Relaxed crystal structures

YH2S2I (P21/m), relaxed in r2SCAN+D4:
{"group": "P2_1/m", "cell": {"a": 7.836, "b": 4.06, "c": 8.029, "beta": 101.95}, "sites": [["Y", "2e", 0.2264, 0.25, 0.3801], ["H", "2e", 0.1241, 0.25, 0.8189], ["H", "2e", 0.6643, 0.25, 0.2594], ["S", "2e", 0.037, 0.25, 0.6556], ["S", "2e", 0.6052, 0.25, 0.4052], ["I", "2e", 0.7178, 0.25, 0.9044]]}

YCuS2 (Pnma), relaxed in r2SCAN+D4:
{"group": "Pnma", "cell": {"a": 13.388, "b": 3.931, "c": 6.229}, "sites": [["Y", "4c", 0.1344, 0.25, 0.0018], ["Cu", "4c", 0.4567, 0.25, 0.1224], ["S", "4c", 0.2975, 0.25, 0.2556], ["S", "4c", 0.4606, 0.25, 0.7467]]}

YCu3S3 (R-3), relaxed in r2SCAN+D4:
{"group": "R-3", "cell": {"a": 6.627, "c": 19.031}, "sites": [["Y", "6c", 0, 0, 0.1665], ["Cu", "18f", 0.3272, 0.3333, 0.957], ["S", "18f", 0.3342, 0.3354, 0.0826]]}

Y2CdS4 (Fd-3m), relaxed in r2SCAN+D4:
{"group": "Fd-3m", "origin": 2, "cell": {"a": 11.214}, "sites": [["Cd", "8a", 0.125, 0.125, 0.125], ["Y", "16d", 0.5, 0.5, 0.5], ["S", "32e", 0.2567, 0.2567, 0.2567]]}

Y2CdSeS3 (R-3m), relaxed in r2SCAN+D4:
{"group": "R-3m", "cell": {"a": 7.996, "c": 19.694}, "sites": [["Cd", "6c", 0, 0, 0.1156], ["Y", "3b", 0, 0, 0.5], ["Y", "9e", 0.5, 0, 0], ["Se", "6c", 0, 0, 0.2504], ["S", "18h", 0.1778, 0.8222, 0.0799]]}

YCuTeS (Pnma), relaxed in r2SCAN+D4:
{"group": "Pnma", "cell": {"a": 13.603, "b": 4.238, "c": 6.721}, "sites": [["Y", "4c", 0.1478, 0.25, -0.0219], ["Cu", "4c", 0.4424, 0.25, 0.1562], ["S", "4c", 0.287, 0.25, 0.2727], ["Te", "4c", 0.4516, 0.25, 0.7609]]}

YCuS2 (P21/c), relaxed in r2SCAN+D4:
{"group": "P2_1/c", "cell": {"a": 6.349, "b": 6.969, "c": 6.696, "beta": 97.47}, "sites": [["Y", "4e", 0.3067, 0.0493, 0.1973], ["Cu", "4e", 0.0838, 0.6567, 0.0552], ["S", "4e", 0.0899, 0.3854, 0.2806], ["S", "4e", 0.5752, 0.2734, -0.0028]]}

YCuTeS (P21/c), relaxed in r2SCAN+D4:
{"group": "P2_1/c", "cell": {"a": 6.291, "b": 7.408, "c": 7.365, "beta": 93.11}, "sites": [["Y", "4e", 0.3604, 0.0236, 0.2274], ["Cu", "4e", 0.0767, 0.6542, 0.0371], ["Te", "4e", 0.1227, 0.3899, 0.2787], ["S", "4e", 0.578, 0.2693, -0.0002]]}

YCuSeS (P21/c), relaxed in r2SCAN+D4:
{"group": "P2_1/c", "cell": {"a": 6.309, "b": 7.134, "c": 6.943, "beta": 95.63}, "sites": [["Y", "4e", 0.3242, 0.039, 0.21], ["Cu", "4e", 0.0797, 0.6596, 0.0437], ["Se", "4e", 0.1058, 0.3903, 0.2818], ["S", "4e", 0.575, 0.2722, -0.0009]]}

Y2Cu2SeS3 (P-1), relaxed in r2SCAN+D4:
{"group": "P-1", "cell": {"a": 6.329, "b": 7.056, "c": 6.821, "alpha": 90.17, "beta": 96.43, "gamma": 90.84}, "sites": [["Y", "2i", 0.3117, 0.0408, 0.2023], ["Y", "2i", 0.6811, 0.5478, 0.2937], ["Cu", "2i", 0.0774, 0.6647, 0.0505], ["Cu", "2i", 0.9151, 0.1531, 0.4535], ["Se", "2i", 0.1029, 0.39, 0.2833], ["S", "2i", 0.9077, 0.8859, 0.2217], ["S", "2i", 0.576, 0.2712, 0.9994], ["S", "2i", 0.4262, 0.7742, 0.5032]]}

Y2Cu2SeS3 (P-1), relaxed in r2SCAN:
{"group": "P-1", "cell": {"a": 6.365, "b": 7.076, "c": 6.85, "alpha": 90.2, "beta": 96.42, "gamma": 90.84}, "sites": [["Y", "2i", 0.3116, 0.0407, 0.2028], ["Y", "2i", 0.6818, 0.5479, 0.2936], ["Cu", "2i", 0.0792, 0.664, 0.051], ["Cu", "2i", 0.9138, 0.1524, 0.4535], ["Se", "2i", 0.101, 0.3888, 0.2829], ["S", "2i", 0.9099, 0.8847, 0.2224], ["S", "2i", 0.5753, 0.2709, 0.9989], ["S", "2i", 0.4266, 0.7738, 0.5037]]}
